Relaxed point defects in Si2BP (I212121)

Each is one defect in a periodic cell, named by the atoms that it adds and removes. Nearby atoms may have rearranged, and its site needn't be the most stable one. Unless it was free, the lattice is the bulk crystal's, which may come from another functional.

One Si vacancy (B16P16Si31, charge +2), loosely relaxed in r2SCAN:
63
Lattice="-9.9971 0 0 -4.9986 0 9.8856 -4.9986 9.9664 0" pbc="T T T"
P -3.76 2.7 0.013
P -11.251 4.747 0.008
P -6.234 9.71 0.009
P -8.735 2.631 0.1
B -12.345 8.458 0.945
B -7.517 3.743 1.199
B -2.488 3.702 1.186
Si -10.005 6.248 1.237
B -7.52 8.706 1.154
Si -5.004 1.221 1.276
Si -5.009 6.205 1.251
Si -9.988 1.043 1.446
Si -6.556 2.478 2.439
Si -6.503 7.512 2.435
Si -11.504 2.467 2.498
Si -13.49 4.951 2.461
Si -8.481 5.019 2.477
Si -11.552 7.489 2.494
Si -8.471 9.965 2.472
Si -14.979 8.939 3.484
Si -5.015 3.715 3.704
Si -10.005 3.766 3.684
B -12.518 6.221 3.738
Si -10.007 8.74 3.665
B -12.513 1.261 3.776
B -7.476 6.272 3.753
B -7.349 1.513 3.997
P -13.731 7.345 4.845
P -11.239 0.255 4.937
P -11.266 5.218 4.948
P -6.252 5.229 4.935
P -8.759 7.272 4.929
P -6.235 0.225 4.996
P -8.782 2.334 5.008
P -3.757 2.278 4.956
B -10.005 6.232 6.118
B -14.996 6.268 6.082
B -10 1.257 6.159
B -4.977 1.267 6.164
Si -12.499 3.746 6.207
Si -7.473 3.788 6.247
Si -17.486 8.724 6.18
Si -12.512 8.727 6.202
Si -9.01 0.008 7.423
Si -10.995 2.495 7.436
Si -5.981 2.49 7.439
Si -14.005 4.984 7.415
Si -9.05 4.986 7.418
Si -15.981 7.477 7.391
Si -10.991 7.469 7.401
Si -9.009 9.96 7.409
Si -12.515 1.239 8.632
Si -7.487 1.241 8.649
Si -12.498 6.218 8.621
Si -7.475 6.184 8.587
B -14.996 3.699 8.738
B -10.003 3.732 8.702
B -14.974 8.696 8.655
B -9.995 8.71 8.665
P -18.779 7.648 9.832
P -16.239 9.738 9.843
P -11.264 4.75 9.88
P -13.758 7.694 9.87

One Si vacancy (B16P16Si31, charge -2), loosely relaxed in r2SCAN:
63
Lattice="-9.9971 0 0 -4.9986 0 9.8856 -4.9986 9.9664 0" pbc="T T T"
P -3.782 2.692 0.02
P -6.249 4.749 0.05
P -11.254 4.755 0.008
P -8.733 7.697 0.049
P -11.297 9.712 0.039
P -8.787 2.676 0.064
B -7.521 3.713 1.232
B -2.522 3.73 1.193
B -12.571 8.646 1.234
B -7.466 8.764 1.212
Si -10.062 1.187 1.309
Si -5.051 1.222 1.292
Si -9.99 6.229 1.289
Si -5.006 6.257 1.308
Si -3.501 0.019 2.494
Si -6.637 2.381 2.509
Si -11.542 2.507 2.488
Si -13.515 4.944 2.494
Si -8.414 5.055 2.506
Si -11.55 7.412 2.504
Si -6.233 7.767 2.536
Si -13.816 9.666 2.527
Si -9.954 3.731 3.701
Si -5.089 3.697 3.704
Si -10.018 8.697 3.693
B -7.677 1.044 3.758
B -12.557 1.309 3.79
B -12.469 6.133 3.803
B -7.356 6.39 3.759
P -11.297 0.24 4.878
P -13.721 7.196 4.892
P -6.311 0.15 4.968
P -8.791 2.203 4.953
P -3.815 2.286 4.965
P -11.223 5.148 4.978
P -6.245 5.241 4.968
P -8.725 7.288 4.959
B -10.082 1.22 6.147
B -5.045 1.216 6.145
B -9.989 6.216 6.148
Si -12.518 3.719 6.241
Si -7.523 3.728 6.176
B -14.958 6.211 6.158
Si -12.562 8.618 6.196
Si -17.466 8.788 6.181
Si -6.022 2.482 7.415
Si -9.03 4.953 7.424
Si -15.977 7.475 7.394
Si -11.003 7.46 7.433
Si -14.072 9.927 7.393
Si -9.035 9.939 7.424
Si -11.012 2.467 7.46
Si -14.026 4.962 7.467
Si -7.559 1.225 8.589
Si -7.495 6.209 8.6
Si -12.538 1.216 8.666
B -15.015 3.692 8.722
B -10.02 3.727 8.721
Si -12.497 6.203 8.669
B -15.016 8.7 8.726
B -10.009 8.699 8.702
P -11.283 9.765 9.848
P -18.756 7.648 9.875

One Si vacancy (B16P16Si31, charge +1, atomic moments summing to 0.4 μB), loosely relaxed in r2SCAN:
63
Lattice="-9.9971 0 0 -4.9986 0 9.8856 -4.9986 9.9664 0" pbc="T T T"
P -3.765 2.7 0.02
P -6.264 4.745 0.019
P -11.253 4.753 0.006
P -8.749 2.637 0.093
B -12.374 8.487 0.958
B -7.52 3.721 1.215
B -2.486 3.704 1.188
B -7.505 8.718 1.162
Si -5.026 1.228 1.285
Si -5.003 6.216 1.264
Si -10.006 6.251 1.25
Si -9.973 1.03 1.409
Si -3.478 0.004 2.472
Si -6.603 2.425 2.484
Si -11.489 2.464 2.487
Si -13.493 4.946 2.471
Si -8.471 5.023 2.487
Si -11.558 7.502 2.496
Si -6.445 7.568 2.461
Si -14.849 9.043 3.459
Si -5.04 3.698 3.682
Si -9.987 3.751 3.695
B -12.51 6.221 3.739
B -7.45 6.294 3.749
Si -10.011 8.748 3.678
B -12.509 1.27 3.77
B -7.508 1.315 3.929
P -11.224 0.268 4.921
P -3.763 2.282 4.95
P -11.258 5.21 4.946
P -6.244 5.226 4.937
P -13.717 7.336 4.862
P -8.752 7.278 4.929
P -6.255 0.226 4.995
P -8.773 2.31 5.011
B -9.999 6.23 6.119
B -14.982 6.268 6.083
B -10.016 1.269 6.163
B -4.987 1.259 6.156
Si -12.501 3.746 6.206
Si -7.488 3.777 6.232
Si -17.471 8.737 6.168
Si -12.502 8.715 6.21
Si -9.018 0.009 7.413
Si -11.001 2.501 7.445
Si -5.987 2.496 7.43
Si -14.006 4.986 7.417
Si -9.041 4.985 7.42
Si -15.974 7.479 7.387
Si -10.99 7.46 7.41
Si -9.005 9.964 7.403
Si -12.518 1.243 8.636
Si -7.499 1.244 8.635
Si -12.495 6.209 8.636
Si -7.477 6.193 8.585
B -14.997 3.706 8.727
B -10.003 3.74 8.71
B -14.971 8.7 8.66
B -9.997 8.711 8.658
P -18.778 7.655 9.832
P -16.241 9.737 9.845
P -13.752 7.694 9.883
P -11.245 9.724 9.872

One Si vacancy (B16P16Si31, charge -1, atomic moments summing to 0.4 μB), loosely relaxed in r2SCAN:
63
Lattice="-9.9971 0 0 -4.9986 0 9.8856 -4.9986 9.9664 0" pbc="T T T"
P -3.778 2.691 0.016
P -6.255 4.745 0.036
P -11.263 4.755 0.007
P -13.77 7.664 0.015
P -8.76 7.688 0.032
P -11.283 9.717 0.026
P -8.778 2.68 0.053
B -7.522 3.713 1.225
B -2.523 3.723 1.191
B -12.544 8.664 1.24
B -7.504 8.733 1.22
Si -10.07 1.187 1.323
Si -5.034 1.219 1.281
Si -10 6.22 1.279
Si -5.013 6.239 1.313
Si -3.505 0.011 2.504
Si -6.587 2.421 2.491
Si -11.558 2.499 2.5
Si -13.504 4.947 2.494
Si -8.461 5.01 2.5
Si -11.533 7.416 2.508
Si -6.458 7.555 2.505
Si -13.562 9.884 2.509
Si -9.98 3.717 3.706
Si -5.066 3.707 3.713
Si -10.017 8.697 3.705
B -7.585 1.136 3.808
B -12.559 1.291 3.796
B -12.47 6.146 3.796
B -7.452 6.297 3.787
P -11.279 0.216 4.85
P -13.724 7.24 4.845
P -6.275 0.177 4.992
P -8.78 2.229 4.972
P -3.804 2.283 4.97
P -11.232 5.152 4.98
P -6.259 5.222 4.97
P -8.753 7.265 4.972
B -10.072 1.209 6.134
B -14.974 6.241 6.118
B -5.027 1.227 6.162
Si -12.515 3.718 6.239
Si -7.516 3.729 6.206
B -10.002 6.209 6.156
Si -12.558 8.645 6.187
Si -17.472 8.776 6.164
Si -11.005 2.461 7.445
Si -6.015 2.476 7.434
Si -14.026 4.977 7.438
Si -9.034 4.96 7.436
Si -15.988 7.482 7.387
Si -11.008 7.455 7.431
Si -14.066 9.931 7.394
Si -9.03 9.936 7.426
Si -7.547 1.212 8.613
Si -7.503 6.221 8.613
Si -12.53 1.215 8.656
B -15.019 3.707 8.72
B -10.022 3.719 8.714
Si -12.508 6.206 8.662
B -15.022 8.701 8.713
B -10.014 8.699 8.706
P -11.28 9.732 9.88

One B vacancy (B15P16Si32, charge +1), loosely relaxed in r2SCAN:
63
Lattice="-9.9971 0 0 -4.9986 0 9.8856 -4.9986 9.9664 0" pbc="T T T"
P -3.724 2.74 0.047
P -13.759 7.694 0.002
P -11.277 9.729 0.017
Si -5.005 1.235 1.249
B -7.503 3.731 1.174
B -12.478 3.753 1.209
B -12.535 8.699 1.211
B -7.51 8.708 1.167
Si -9.994 1.245 1.259
Si -10.013 6.239 1.253
Si -5.01 6.213 1.253
Si -8.453 5.003 2.443
Si -6.523 7.465 2.439
Si -8.508 9.945 2.443
Si -8.494 0.002 2.48
Si -11.515 2.483 2.472
Si -6.492 2.511 2.45
Si -13.474 4.998 2.481
Si -11.533 7.463 2.485
B -7.482 1.244 3.744
B -2.527 1.198 3.711
Si -10.01 3.748 3.67
Si -4.986 3.734 3.695
Si -15.046 8.712 3.681
Si -10.016 8.705 3.683
B -12.51 6.228 3.784
B -7.501 6.216 3.761
P -11.288 0.16 4.922
P -6.248 0.245 4.944
P -3.722 2.245 4.926
P -8.627 2.413 4.855
P -6.205 5.235 4.939
P -8.78 7.232 4.936
P -13.754 7.29 4.943
P -11.251 5.189 4.957
B -5 1.244 6.127
B -14.944 6.202 6.137
B -10.056 6.243 6.143
Si -7.509 8.678 6.144
Si -12.355 3.579 6.209
Si -7.476 3.791 6.192
Si -12.635 8.872 6.215
Si -5.978 2.502 7.406
Si -13.935 4.916 7.392
Si -9.031 5.002 7.418
Si -15.976 7.46 7.396
Si -11.052 7.545 7.4
Si -9.003 9.944 7.383
Si -9.186 0.23 7.5
Si -10.77 2.297 7.496
Si -12.498 1.201 8.623
Si -12.502 6.22 8.62
Si -7.502 6.228 8.625
Si -7.497 1.273 8.656
B -14.97 3.721 8.687
B -9.962 3.711 8.717
B -15.046 8.728 8.696
B -10.01 8.721 8.692
P -13.733 2.705 9.872
P -16.226 4.767 9.867
P -11.226 4.754 9.857
P -13.744 7.712 9.865
P -11.24 9.751 9.878

One B vacancy (B15P16Si32, charge -1), loosely relaxed in r2SCAN:
63
Lattice="-9.9971 0 0 -4.9986 0 9.8856 -4.9986 9.9664 0" pbc="T T T"
P -8.749 2.71 0.007
P -3.711 2.742 0.032
P -13.764 7.688 -0.001
P -11.29 9.722 0.036
Si -4.991 1.251 1.233
B -7.481 3.748 1.165
B -12.461 3.754 1.216
Si -9.993 6.249 1.249
B -12.53 8.695 1.222
B -7.502 8.717 1.167
Si -9.996 1.253 1.272
Si -5.007 6.221 1.253
Si -6.477 2.508 2.436
Si -8.474 4.991 2.448
Si -6.523 7.471 2.448
Si -8.513 9.949 2.446
Si -8.493 0.003 2.495
Si -11.507 2.485 2.498
Si -13.473 4.998 2.484
Si -11.527 7.454 2.487
B -2.526 1.204 3.709
B -7.437 1.278 3.689
Si -9.95 3.721 3.675
Si -4.978 3.74 3.688
B -7.492 6.23 3.741
Si -15.038 8.718 3.681
Si -10.02 8.706 3.688
B -12.491 6.222 3.782
P -11.315 0.137 4.937
P -6.262 0.249 4.932
P -3.728 2.244 4.927
P -8.641 2.329 4.904
P -6.207 5.237 4.945
P -8.786 7.227 4.933
P -13.745 7.288 4.946
P -11.239 5.16 4.957
B -4.992 1.242 6.124
Si -7.477 3.779 6.145
B -14.932 6.209 6.134
B -10.051 6.245 6.137
Si -12.347 3.572 6.214
Si -7.521 8.67 6.155
Si -12.654 8.895 6.217
Si -5.99 2.507 7.394
Si -13.937 4.908 7.395
Si -9.025 4.985 7.402
Si -15.978 7.459 7.407
Si -11.065 7.547 7.395
Si -9.012 9.948 7.397
Si -9.243 0.254 7.501
Si -10.799 2.266 7.532
Si -7.504 1.271 8.631
Si -12.5 6.227 8.609
Si -7.501 6.216 8.618
Si -12.511 1.211 8.653
B -14.976 3.724 8.684
B -9.965 3.723 8.704
B -10.013 8.731 8.684
B -15.042 8.758 8.69
P -16.228 4.767 9.874
P -11.231 4.763 9.855
P -13.756 7.713 9.863
P -11.249 9.759 9.875

One P vacancy (B16P15Si32, charge +1), loosely relaxed in r2SCAN:
63
Lattice="-9.9971 0 0 -4.9986 0 9.8856 -4.9986 9.9664 0" pbc="T T T"
P -6.199 4.788 0.013
P -13.738 7.704 0.007
P -8.745 7.709 0.002
P -11.276 9.731 0.018
Si -9.741 1.236 0.965
B -2.474 3.716 1.153
Si -9.964 6.212 1.233
B -12.461 8.673 1.216
B -7.472 8.711 1.178
Si -4.983 1.209 1.258
Si -4.957 6.266 1.283
B -7.142 3.963 1.48
Si -11.368 2.468 2.318
Si -13.459 9.961 2.45
Si -6.498 2.421 2.507
Si -13.451 4.962 2.451
Si -8.459 5.031 2.528
Si -11.486 7.427 2.478
Si -6.508 7.488 2.483
Si -8.451 9.946 2.46
B -12.405 1.24 3.663
Si -9.972 3.714 3.668
Si -4.982 3.752 3.67
Si -14.995 8.747 3.662
Si -9.985 8.705 3.677
B -7.524 1.227 3.787
B -12.477 6.2 3.751
B -7.491 6.283 3.79
P -11.247 0.225 4.946
P -6.251 0.201 4.943
P -3.704 2.262 4.876
P -11.238 5.166 4.944
P -6.25 5.219 4.945
P -13.729 7.266 4.901
P -8.789 2.264 4.982
P -8.754 7.275 4.975
B -4.97 1.224 6.075
B -10.001 6.2 6.127
B -15.007 6.284 6.087
B -10.082 1.244 6.204
Si -12.519 3.723 6.201
Si -7.518 3.75 6.2
Si -12.507 8.714 6.205
Si -17.502 8.757 6.22
Si -4.042 0.002 7.432
Si -5.999 2.427 7.363
Si -14.026 5.019 7.37
Si -9.036 4.962 7.426
Si -11.003 7.428 7.405
Si -15.992 7.49 7.405
Si -14.049 9.952 7.419
Si -11.137 2.479 7.565
B -15.312 3.934 8.411
Si -7.508 1.204 8.61
Si -12.524 6.208 8.647
Si -7.528 6.248 8.603
B -10.009 3.717 8.715
B -15.013 8.719 8.696
B -10.01 8.673 8.658
Si -12.776 1.252 8.918
P -11.211 9.722 9.847
P -8.743 2.691 9.884
P -16.272 4.773 9.852

One P vacancy (B16P15Si32, charge -1), loosely relaxed in r2SCAN:
63
Lattice="-9.9971 0 0 -4.9986 0 9.8856 -4.9986 9.9664 0" pbc="T T T"
P -3.75 2.695 -0.001
P -6.213 4.784 0.029
P -8.742 7.685 0.002
P -11.264 9.721 0.015
Si -9.713 1.254 0.953
B -2.472 3.708 1.16
B -12.459 8.682 1.211
B -7.472 8.704 1.181
Si -4.994 1.215 1.272
Si -9.97 6.191 1.256
Si -4.972 6.242 1.265
B -7.119 3.995 1.503
Si -11.364 2.458 2.315
Si -8.461 0.006 2.444
Si -13.456 4.955 2.444
Si -6.504 2.439 2.509
Si -8.427 5.027 2.526
Si -11.484 7.429 2.469
Si -6.508 7.465 2.481
Si -8.448 9.952 2.458
Si -9.977 3.734 3.644
Si -5.003 3.743 3.64
Si -14.999 8.749 3.648
B -12.4 1.239 3.673
B -12.472 6.197 3.74
Si -9.989 8.717 3.678
B -7.521 1.23 3.786
B -7.503 6.283 3.798
P -11.245 0.218 4.947
P -6.25 0.214 4.944
P -3.692 2.27 4.899
P -11.239 5.165 4.938
P -6.255 5.212 4.932
P -13.732 7.268 4.886
P -8.803 2.273 4.969
P -8.763 7.282 4.984
B -4.959 1.232 6.089
B -10.006 6.202 6.133
B -15 6.273 6.071
B -10.081 1.241 6.207
Si -12.509 3.729 6.224
Si -7.517 3.745 6.214
Si -17.503 8.746 6.227
Si -12.502 8.716 6.204
Si -4.029 0.006 7.423
Si -6.009 2.438 7.36
Si -14.036 5.023 7.369
Si -9.045 4.962 7.433
Si -11.008 7.435 7.412
Si -15.993 7.462 7.405
Si -14.044 9.948 7.419
Si -11.14 2.473 7.577
B -15.329 3.961 8.403
Si -7.506 1.206 8.612
Si -12.515 6.2 8.634
Si -7.526 6.233 8.622
B -10.022 3.724 8.716
B -15.004 8.698 8.692
B -10.005 8.685 8.651
Si -12.775 1.236 8.915
P -16.277 4.772 9.858
P -18.741 7.719 9.883
P -11.211 9.73 9.852

One interstitial Si atom (B16P16Si33, charge +2), loosely relaxed in r2SCAN:
65
Lattice="-9.9971 0 0 -4.9986 0 9.8856 -4.9986 9.9664 0" pbc="T T T"
P -3.724 2.715 0
Si -4.965 1.246 1.242
B -7.52 3.73 1.191
B -2.486 3.734 1.185
Si -10.063 6.294 1.193
Si -4.906 6.303 1.202
B -7.506 8.743 1.163
B -12.485 8.754 1.176
Si -10.011 1.245 1.268
Si -6.505 7.549 2.439
Si -8.483 0.006 2.463
Si -6.492 2.424 2.5
Si -11.541 2.468 2.475
Si -13.45 4.98 2.462
Si -8.724 4.993 2.482
Si -6.405 4.998 2.478
Si -11.544 7.493 2.465
Si -8.479 9.96 2.482
Si -4.905 3.662 3.724
B -12.478 6.22 3.743
Si -14.964 8.707 3.707
Si -10.016 8.722 3.668
B -12.471 1.204 3.762
B -7.499 1.228 3.773
Si -10.062 3.672 3.751
B -7.538 6.244 3.751
P -13.719 7.237 4.93
P -11.227 0.201 4.952
P -6.244 0.218 4.952
P -3.695 2.189 4.988
P -8.738 2.256 4.954
P -11.261 5.202 4.963
P -6.227 5.178 5.013
P -8.785 7.269 4.952
B -9.989 1.234 6.133
B -4.992 1.231 6.134
B -14.97 6.245 6.128
B -10.007 6.22 6.132
Si -12.495 3.731 6.223
Si -7.51 3.725 6.245
Si -17.487 8.724 6.213
Si -12.494 8.724 6.206
Si -4.031 0.005 7.413
Si -10.972 2.484 7.413
Si -5.966 2.481 7.418
Si -14.026 4.974 7.41
Si -9.032 4.996 7.417
Si -15.965 7.475 7.409
Si -10.974 7.484 7.409
Si -14.017 9.965 7.412
Si -12.482 1.234 8.617
Si -7.488 1.233 8.613
Si -12.503 6.244 8.586
Si -7.489 6.224 8.597
B -14.995 3.743 8.69
B -9.966 3.717 8.682
B -14.986 8.725 8.688
B -9.99 8.735 8.679
P -11.206 4.788 9.807
P -18.692 7.768 9.823
P -13.77 2.701 9.875
P -16.255 4.758 9.859
P -13.739 7.709 9.871
P -11.238 9.749 9.871
P -16.234 9.752 9.877

One interstitial Si atom (B16P16Si33, charge -2), loosely relaxed in r2SCAN:
65
Lattice="-9.9971 0 0 -4.9986 0 9.8856 -4.9986 9.9664 0" pbc="T T T"
P -3.734 2.7 0.022
P -11.358 4.834 0.018
P -6.129 4.802 0.02
P -8.716 7.573 0.023
P -13.732 7.771 0.024
P -6.375 9.64 0.037
Si -7.839 2.24 0.578
B -2.535 3.752 1.211
B -7.543 8.619 1.22
B -12.425 8.736 1.185
Si -10.236 1.164 1.285
Si -4.943 1.211 1.267
B -7.198 3.911 1.349
Si -9.999 6.177 1.286
Si -4.944 6.288 1.27
Si -8.405 0.164 2.333
Si -11.586 2.516 2.516
Si -13.472 5.005 2.502
Si -8.424 4.984 2.494
Si -11.498 7.478 2.496
Si -6.486 7.482 2.509
Si -8.454 9.943 2.501
Si -6.378 2.491 2.564
Si -9.984 3.714 3.659
Si -9.983 8.723 3.713
Si -14.909 8.782 3.653
B -12.489 1.243 3.804
B -7.443 1.259 3.772
Si -4.915 3.733 3.762
B -12.457 6.223 3.78
B -7.479 6.254 3.784
P -8.746 2.236 4.885
P -13.719 7.247 4.943
P -11.226 0.224 4.962
P -6.238 0.223 4.975
P -3.7 2.253 5.012
P -11.227 5.195 4.972
P -6.25 5.208 4.952
P -8.719 7.271 4.975
B -9.95 1.238 6.116
Si -7.577 3.751 6.118
B -14.975 6.226 6.134
B -4.988 1.278 6.168
B -9.988 6.24 6.151
Si -12.471 8.718 6.217
Si -12.467 3.715 6.267
Si -17.506 8.776 6.264
Si -6.121 2.52 7.317
Si -10.887 2.486 7.41
Si -14.041 4.975 7.432
Si -9.006 4.999 7.425
Si -15.965 7.465 7.416
Si -10.967 7.483 7.444
Si -13.994 9.938 7.427
Si -4.019 0.114 7.553
Si -12.204 1.088 8.629
B -15.308 3.902 8.575
Si -12.45 6.163 8.648
Si -7.538 6.294 8.646
Si -7.499 1.222 8.653
B -9.939 3.736 8.71
B -14.874 8.602 8.7
B -10.009 8.756 8.746
P -14.714 2.282 9.367
P -16.052 9.606 9.873

One interstitial Si atom (B16P16Si33, charge +1, atomic moments summing to 0.3 μB), loosely relaxed in r2SCAN:
65
Lattice="-9.9971 0 0 -4.9986 0 9.8856 -4.9986 9.9664 0" pbc="T T T"
P -3.724 2.719 0
B -7.508 3.731 1.186
B -2.482 3.731 1.184
Si -10.062 6.295 1.196
Si -4.912 6.294 1.219
B -7.501 8.736 1.157
B -12.481 8.752 1.172
Si -10.006 1.245 1.271
Si -4.958 1.251 1.254
Si -6.516 7.545 2.441
Si -8.478 -0.001 2.464
Si -6.494 2.437 2.505
Si -11.539 2.468 2.475
Si -13.45 4.967 2.467
Si -8.721 4.989 2.484
Si -6.422 4.993 2.52
Si -11.547 7.494 2.466
Si -8.475 9.948 2.48
Si -4.891 3.649 3.749
B -12.484 6.221 3.743
Si -14.962 8.699 3.706
Si -10.019 8.724 3.678
B -12.463 1.194 3.758
B -7.504 1.237 3.772
Si -10.061 3.675 3.759
B -7.564 6.275 3.764
P -11.226 0.195 4.948
P -6.256 0.224 4.949
P -13.722 7.233 4.924
P -3.677 2.17 4.98
P -8.739 2.257 4.95
P -11.272 5.206 4.962
P -6.255 5.193 4.996
P -8.796 7.278 4.956
B -9.987 1.232 6.132
B -4.987 1.228 6.13
B -14.975 6.24 6.121
B -10.012 6.221 6.135
Si -12.495 3.724 6.22
Si -7.51 3.73 6.231
Si -17.486 8.724 6.212
Si -12.495 8.721 6.201
Si -4.028 0.004 7.413
Si -10.966 2.486 7.412
Si -5.963 2.485 7.407
Si -14.025 4.972 7.4
Si -9.027 4.995 7.411
Si -15.963 7.476 7.405
Si -10.975 7.489 7.408
Si -14.012 9.965 7.41
Si -12.482 1.241 8.621
Si -7.488 1.242 8.613
Si -12.509 6.249 8.583
Si -7.49 6.231 8.597
B -14.989 3.742 8.688
B -9.958 3.72 8.684
B -14.984 8.727 8.688
B -9.984 8.734 8.683
P -11.209 4.786 9.807
P -18.688 7.765 9.821
P -13.767 2.704 9.875
P -16.256 4.755 9.853
P -13.738 7.709 9.866
P -11.238 9.749 9.865
P -16.232 9.754 9.876

One interstitial Si atom (B16P16Si33, charge -1, atomic moments summing to 0.4 μB), loosely relaxed in r2SCAN:
65
Lattice="-9.9971 0 0 -4.9986 0 9.8856 -4.9986 9.9664 0" pbc="T T T"
P -3.727 2.7 0.024
P -11.367 4.842 0.016
P -6.125 4.794 0.026
P -8.709 7.582 0.024
P -13.735 7.762 0.021
P -11.056 9.597 0.003
P -6.344 9.651 0.04
Si -7.901 2.319 0.532
B -2.528 3.747 1.212
B -7.529 8.631 1.214
B -12.424 8.717 1.191
Si -10.178 1.187 1.264
Si -4.94 1.207 1.271
Si -9.992 6.179 1.277
Si -4.941 6.282 1.275
B -7.2 3.906 1.379
Si -8.422 0.086 2.385
Si -11.558 2.514 2.505
Si -13.465 5.004 2.504
Si -8.434 4.991 2.508
Si -11.49 7.463 2.499
Si -6.494 7.475 2.497
Si -8.45 9.94 2.503
Si -6.362 2.496 2.579
Si -9.989 3.719 3.667
Si -9.976 8.712 3.71
Si -14.938 8.759 3.657
B -12.476 1.244 3.791
B -7.449 1.256 3.757
Si -4.906 3.743 3.769
B -12.457 6.223 3.783
B -7.48 6.258 3.785
P -8.757 2.244 4.888
P -13.719 7.264 4.936
P -11.222 0.225 4.964
P -6.227 0.217 4.966
P -3.697 2.258 5.004
P -11.23 5.192 4.984
P -6.24 5.215 4.952
P -8.723 7.268 4.977
B -9.955 1.237 6.129
Si -7.579 3.76 6.113
B -14.972 6.245 6.125
B -4.982 1.273 6.158
B -9.988 6.236 6.155
Si -12.469 8.72 6.22
Si -12.475 3.712 6.279
Si -17.503 8.762 6.259
Si -6.126 2.522 7.296
Si -10.903 2.479 7.435
Si -14.044 4.992 7.424
Si -9.01 4.996 7.429
Si -15.962 7.468 7.42
Si -10.967 7.475 7.448
Si -13.99 9.94 7.435
Si -4.016 0.097 7.535
B -15.332 3.933 8.549
Si -7.541 6.294 8.644
Si -12.229 1.064 8.66
Si -7.489 1.224 8.653
B -9.938 3.728 8.717
Si -12.453 6.159 8.656
B -14.875 8.605 8.704
B -10.007 8.751 8.742
P -14.738 2.305 9.304

One interstitial B atom (B17P16Si32, charge +1), loosely relaxed in r2SCAN:
65
Lattice="-9.9971 0 0 -4.9986 0 9.8856 -4.9986 9.9664 0" pbc="T T T"
P -13.786 7.69 0.006
P -11.321 9.805 0.005
P -5.714 4.239 0.268
B -7.088 5.443 0.563
B -7.454 3.726 1.165
B -2.484 3.746 1.177
Si -10.058 6.33 1.233
B -12.538 8.731 1.195
B -7.552 8.77 1.181
Si -10.007 1.271 1.26
Si -5.012 1.258 1.27
Si -5.03 6.201 1.29
Si -8.469 5.133 2.425
Si -8.5 0.02 2.471
Si -3.506 0.033 2.507
Si -11.518 2.514 2.471
Si -6.522 2.499 2.526
Si -13.471 4.973 2.493
Si -11.565 7.506 2.496
Si -6.637 7.502 2.464
Si -9.969 3.754 3.63
Si -15.008 8.712 3.648
Si -4.998 3.751 3.713
Si -10.023 8.73 3.699
B -7.502 1.234 3.767
B -12.501 1.283 3.761
B -12.5 6.235 3.763
B -7.523 6.273 3.801
P -11.266 0.229 4.925
P -8.739 2.296 4.91
P -11.233 5.223 4.935
P -13.765 7.262 4.938
P -6.262 0.222 4.976
P -3.746 2.298 4.965
P -6.246 5.234 4.963
P -8.792 7.278 4.979
B -9.997 1.259 6.078
B -5.002 1.259 6.133
Si -12.484 3.787 6.226
Si -7.483 3.751 6.187
B -10.036 6.229 6.17
B -15.005 6.265 6.153
Si -12.524 8.712 6.23
Si -17.519 8.752 6.209
Si -9.046 0.037 7.39
Si -4.047 0.012 7.421
Si -10.987 2.464 7.378
Si -5.976 2.504 7.409
Si -14.018 5.036 7.45
Si -9 4.981 7.391
Si -16.013 7.52 7.426
Si -11.036 7.448 7.488
Si -7.437 1.179 8.598
Si -12.533 1.274 8.623
B -9.827 3.593 8.594
Si -7.516 6.233 8.629
B -15.007 3.77 8.68
B -9.998 8.709 8.696
B -15.096 8.844 8.678
Si -12.656 6.372 8.788
P -8.628 2.609 9.871
P -13.775 2.75 9.862
P -16.25 4.788 9.873
P -13.9 7.879 9.88
P -11.228 9.731 9.882

One interstitial B atom (B17P16Si32, charge +3), loosely relaxed in r2SCAN:
65
Lattice="-9.9971 0 0 -4.9986 0 9.8856 -4.9986 9.9664 0" pbc="T T T"
P -3.716 2.687 0.023
P -6.221 4.784 0.001
P -6.011 9.604 0.068
Si -4.931 6.381 1.12
B -12.452 8.716 1.117
B -7.532 8.683 1.148
Si -4.986 1.206 1.242
Si -9.947 1.327 1.247
B -7.449 3.749 1.182
B -2.516 3.777 1.166
Si -9.999 6.21 1.24
B -5.843 8.12 1.543
Si -8.411 0.041 2.386
Si -11.528 2.526 2.446
Si -13.516 5.042 2.44
Si -11.502 7.467 2.44
Si -6.499 2.465 2.468
Si -8.483 4.965 2.46
Si -8.462 9.917 2.565
Si -7.117 7.766 2.936
Si -15.023 8.744 3.525
B -12.481 1.28 3.744
Si -9.997 3.728 3.682
Si -5.011 3.76 3.659
B -12.49 6.236 3.712
Si -10.047 8.673 3.744
B -7.485 1.216 3.753
B -7.638 6.147 3.903
P -13.757 7.254 4.838
P -11.251 0.235 4.924
P -8.733 2.251 4.919
P -3.746 2.299 4.913
P -11.263 5.193 4.933
P -6.242 0.229 4.956
P -6.246 5.185 4.985
P -8.849 7.217 5.073
B -9.97 1.24 6.109
B -4.977 1.266 6.093
B -14.971 6.253 6.059
Si -12.493 3.735 6.184
Si -7.517 3.69 6.225
B -10.064 6.169 6.18
Si -17.482 8.718 6.213
Si -12.513 8.712 6.162
Si -3.992 0.032 7.382
Si -10.965 2.489 7.402
Si -5.928 2.457 7.435
Si -9.017 4.942 7.436
Si -14.005 4.997 7.374
Si -15.917 7.47 7.36
Si -11.002 7.458 7.406
Si -13.986 9.944 7.415
Si -17.406 6.18 8.532
Si -12.472 1.25 8.613
Si -7.479 1.216 8.635
Si -12.488 6.207 8.608
B -9.892 8.67 8.593
B -14.973 3.746 8.667
B -9.984 3.713 8.714
B -14.971 8.701 8.672
P -18.579 7.676 9.73
P -16.195 9.731 9.848
P -13.697 2.753 9.859
P -16.223 4.748 9.851
P -13.754 7.65 9.858
